Relaxed structures: Na3SbS2Se2

In Na3SbS2Se2, a fraction x of the Na atoms was replaced by K. Every composition used one cell of 8 atoms with 3 of these sites, and the atoms and the lattice relaxed.

Na3SbS2Se2 (Fmm2), relaxed in r2SCAN:
{"group": "Fmm2", "cell": {"a": 9.756, "b": 10.802, "c": 7.615}, "sites": [["Na", "4a", 0, 0, 0.9955], ["Na", "8b", 0.25, 0.25, 0.0912], ["S", "8d", 0.1929, 0, 0.6881], ["Sb", "4a", 0, 0, 0.5054], ["Se", "8c", 0, 0.1953, 0.3308]]}

Na3SbS2Se2 (Fmm2), relaxed in r2SCAN+D3(BJ)-ATM:
{"group": "Fmm2", "cell": {"a": 9.695, "b": 10.684, "c": 7.5}, "sites": [["Na", "4a", 0, 0, 0.0005], ["Na", "8b", 0.25, 0.25, 0.0841], ["S", "8d", 0.194, 0, 0.6928], ["Sb", "4a", 0, 0, 0.5077], ["Se", "8c", 0, 0.1968, 0.3296]]}

KNa2SbS2Se2 (Fmm2), relaxed in PBEsol:
{"group": "Fmm2", "cell": {"a": 9.652, "b": 10.822, "c": 8.041}, "sites": [["K", "4a", 0, 0, 0.9912], ["Na", "8b", 0.25, 0.25, 0.1068], ["S", "8d", 0.1968, 0, 0.6698], ["Sb", "4a", 0, 0, 0.4981], ["Se", "8c", 0, 0.1989, 0.3394]]}

KNa2SbS2Se2 (Fmm2), relaxed in r2SCAN+D3(BJ)-ATM:
{"group": "Fmm2", "cell": {"a": 9.627, "b": 10.828, "c": 8.08}, "sites": [["K", "4a", 0, 0, 0.9894], ["Na", "8b", 0.25, 0.25, 0.1113], ["S", "8d", 0.1967, 0, 0.6659], ["Sb", "4a", 0, 0, 0.4962], ["Se", "8c", 0, 0.199, 0.3407]]}

K2NaSbS2Se2 (Fmm2), relaxed in PBEsol:
{"group": "Fmm2", "cell": {"a": 10.949, "b": 11.185, "c": 7.224}, "sites": [["K", "8b", 0.25, 0.25, 0.4635], ["Na", "4a", 0, 0, 0.9819], ["S", "8c", 0, 0.1698, 0.2735], ["Sb", "4a", 0, 0, 0.4682], ["Se", "8d", 0.1822, 0, 0.6774]]}

K3SbS2Se2 (Fmm2), relaxed in PBEsol:
{"group": "Fmm2", "cell": {"a": 10.468, "b": 11.589, "c": 7.931}, "sites": [["K", "4a", 0, 0, 0.007], ["K", "8b", 0.25, 0.25, 0.0756], ["S", "8d", 0.1819, 0, 0.6877], ["Sb", "4a", 0, 0, 0.5137], ["Se", "8c", 0, 0.1798, 0.337]]}
